Relaxed structures: Cmm2 V2MoO8(010) on P63mc ZnS(10-10) [4H polytype]

3 cells of V2MoO8(010) on 1 of ZnS(10-10), with [100] along [1-210]; the film is strained by +3.9% and +3.6% in the plane and −2.7% along its normal. The learned potential PET-MAD placed the film on the substrate, for up to three pairs of terminations. DFT then relaxed up to 6 Å on each side of the interface, with the rest of the substrate held and the rest of the film rigid, and the same atoms of each slab alone.

The interface (9 Mo, 72 O, 24 S, 18 V and 24 Zn atoms), relaxed in r2SCAN+rVV10:
147
Lattice="3.7959 0 0 0 12.425 0 0 0 60.48" pbc="T T F"
S 3.791 0.62 6.665
Zn 3.795 2.664 7.345
Zn 1.893 12.233 7.726
S 1.896 9.954 7.797
S 1.896 3.836 7.891
Zn 1.893 6.008 8.47
Zn 3.795 9.543 8.94
S 3.792 7.029 9.048
S 1.897 0.694 10.043
Zn 1.897 2.979 10.176
S 3.795 3.869 11.186
S 3.795 10.081 11.219
Zn 3.795 12.41 11.195
Zn 0 6.196 11.258
S 1.898 6.989 12.299
Zn 1.898 9.319 12.299
S 0 0.776 13.395
Zn 0 3.107 13.395
S 1.898 3.886 14.491
Zn 1.898 6.209 14.491
S 1.898 10.098 14.491
Zn 1.898 12.422 14.491
S 0 6.989 15.587
Zn 0 9.319 15.587
S 1.898 0.776 16.683
Zn 1.898 3.107 16.683
S 0 3.886 17.778
Zn 0 6.209 17.778
S 0 10.098 17.778
Zn 0 12.422 17.778
S 1.898 6.989 18.874
Zn 1.898 9.319 18.874
S 0 0.776 19.97
Zn 0 3.107 19.97
S 1.896 10.107 21.048
Zn 1.897 0.018 21.062
S 1.899 3.86 21.061
Zn 1.91 6.173 21.063
Zn 3.793 9.232 22.061
S 0.014 6.936 22.184
S 1.886 0.838 23.285
Zn 1.898 3.29 23.343
Zn 3.782 12.262 23.981
S 3.779 10.032 24.249
Zn 0.021 6.093 24.405
S 0.001 3.829 24.478
Zn 1.88 9.284 25.338
S 1.923 6.998 25.491
O 1.873 10.504 26.808
O 2.114 0.879 27
O 2.057 4.294 27.357
O 0.206 2.581 27.584
O 0.08 6.195 27.555
V 2.401 2.436 27.715
V 2.264 5.927 27.656
V 1.775 11.686 27.946
O 0.181 11.971 28.212
O 2.011 6.375 29.347
O 2.133 2.228 29.401
O 2.114 10.747 29.486
O 2.237 8.477 31.137
O 0.349 2.277 31.242
O 2.267 4.392 31.219
Mo 2.34 6.099 31.214
O 0.269 6.395 31.225
Mo 2.36 10.187 31.216
O 2.344 0.256 31.299
Mo 2.426 1.946 31.275
O 0.296 10.461 31.305
O 2.096 2.329 33.063
O 2.096 6.471 33.063
O 2.096 10.612 33.063
O 2.094 0.284 34.716
O 2.094 4.426 34.716
O 2.094 8.567 34.716
V 2.082 1.847 34.771
V 2.082 5.989 34.771
V 2.082 10.131 34.771
O 0.203 2.161 35.117
O 0.203 6.303 35.117
O 0.203 10.445 35.117
O 2.101 2.157 36.691
O 2.101 6.298 36.691
O 2.101 10.44 36.691
V 0.191 1.842 37.033
V 0.191 5.984 37.033
V 0.191 10.125 37.033
O 0.203 0.275 37.1
O 0.203 4.417 37.1
O 0.203 8.559 37.1
O 0.194 2.324 38.741
O 0.194 6.466 38.741
O 0.194 10.607 38.741
O 0.249 0.224 40.577
Mo 0.397 1.908 40.572
O 2.144 2.218 40.579
O 0.249 4.365 40.577
Mo 0.397 6.05 40.572
O 2.144 6.36 40.579
O 0.249 8.507 40.577
Mo 0.397 10.192 40.572
O 2.144 10.501 40.579
O 0.199 2.329 42.403
O 0.199 6.471 42.403
O 0.199 10.612 42.403
O 0.197 0.284 44.056
V 0.184 1.847 44.11
O 0.197 4.426 44.056
V 0.184 5.989 44.11
O 0.197 8.567 44.056
V 0.184 10.131 44.11
O 2.101 2.161 44.457
O 2.101 6.303 44.457
O 2.101 10.445 44.457
O 0.203 2.157 46.03
O 0.203 6.298 46.03
O 0.203 10.44 46.03
O 2.101 0.275 46.44
V 2.089 1.842 46.373
O 2.101 4.417 46.44
V 2.089 5.984 46.373
O 2.101 8.559 46.44
V 2.089 10.125 46.373
O 2.092 2.324 48.081
O 2.092 6.466 48.081
O 2.092 10.607 48.081
O 2.258 0.202 49.894
Mo 2.366 1.898 49.9
O 0.295 2.194 49.891
O 2.258 4.344 49.894
Mo 2.366 6.04 49.9
O 0.295 6.336 49.891
O 2.258 8.486 49.894
Mo 2.366 10.182 49.9
O 0.295 10.478 49.891
O 2.091 2.326 51.719
O 2.091 6.468 51.719
O 2.091 10.609 51.719
V 1.969 2.107 53.451
V 1.969 6.249 53.451
V 1.969 10.391 53.451
O 2.133 0.524 53.685
O 2.133 4.666 53.685
O 2.133 8.808 53.685
O 0.353 2.431 53.818
O 0.353 6.572 53.818
O 0.353 10.714 53.818

The strained slab of Cmm2 V2MoO8(010) alone (9 Mo, 72 O and 18 V atoms), relaxed in r2SCAN+rVV10:
99
Lattice="3.7959 0 0 0 12.425 0 0 0 40.32" pbc="T T F"
O 1.762 10.779 6.655
O 2.096 1.109 6.989
O 2.046 4.553 7.072
O 0.338 6.592 7.089
O 0.162 2.873 7.454
V 1.929 6.145 7.461
V 2.347 2.631 7.621
V 1.768 11.797 7.852
O 0.155 12.112 8.219
O 2.1 6.322 9.12
O 2.11 2.485 9.327
O 2.102 10.643 9.359
O 0.303 6.447 11.025
O 2.221 8.416 11
O 2.314 0.285 11.076
Mo 2.411 1.972 11.132
O 0.337 2.292 11.141
O 2.267 4.49 11.136
Mo 2.372 6.19 11.123
Mo 2.343 10.153 11.058
O 0.281 10.417 11.195
O 2.109 2.354 12.934
O 2.109 6.496 12.934
O 2.109 10.638 12.934
O 2.107 0.309 14.587
V 2.094 1.873 14.642
O 2.107 4.451 14.587
V 2.094 6.014 14.642
O 2.107 8.593 14.587
V 2.094 10.156 14.642
O 0.215 2.187 14.988
O 0.215 6.329 14.988
O 0.215 10.47 14.988
O 2.113 2.182 16.561
O 2.113 6.324 16.561
O 2.113 10.466 16.561
V 0.203 1.867 16.904
V 0.203 6.009 16.904
V 0.203 10.151 16.904
O 0.216 0.301 16.971
O 0.216 4.442 16.971
O 0.216 8.584 16.971
O 0.206 2.35 18.612
O 0.206 6.491 18.612
O 0.206 10.633 18.612
O 0.261 0.249 20.448
Mo 0.409 1.934 20.443
O 0.261 4.391 20.448
Mo 0.409 6.076 20.443
O 0.261 8.532 20.448
Mo 0.409 10.217 20.443
O 2.156 2.243 20.45
O 2.156 6.385 20.45
O 2.156 10.527 20.45
O 0.211 2.354 22.273
O 0.211 6.496 22.273
O 0.211 10.638 22.273
O 0.209 0.309 23.927
O 0.209 4.451 23.927
O 0.209 8.593 23.927
V 0.196 1.873 23.981
V 0.196 6.014 23.981
V 0.196 10.156 23.981
O 2.113 2.187 24.328
O 2.113 6.329 24.328
O 2.113 10.47 24.328
O 0.215 2.182 25.901
O 0.215 6.324 25.901
O 0.215 10.466 25.901
V 2.101 1.867 26.244
V 2.101 6.009 26.244
V 2.101 10.151 26.244
O 2.114 0.301 26.311
O 2.114 4.442 26.311
O 2.114 8.584 26.311
O 2.104 2.35 27.952
O 2.104 6.491 27.952
O 2.104 10.633 27.952
O 2.27 0.228 29.765
Mo 2.379 1.924 29.771
O 0.307 2.22 29.762
O 2.27 4.37 29.765
Mo 2.379 6.066 29.771
O 0.307 6.362 29.762
O 2.27 8.511 29.765
Mo 2.379 10.207 29.771
O 0.307 10.503 29.762
O 2.103 2.352 31.59
O 2.103 6.493 31.59
O 2.103 10.635 31.59
V 1.981 2.133 33.322
V 1.981 6.275 33.322
V 1.981 10.416 33.322
O 2.145 0.55 33.556
O 2.145 4.692 33.556
O 2.145 8.833 33.556
O 0.365 2.456 33.689
O 0.365 6.598 33.689
O 0.365 10.74 33.689
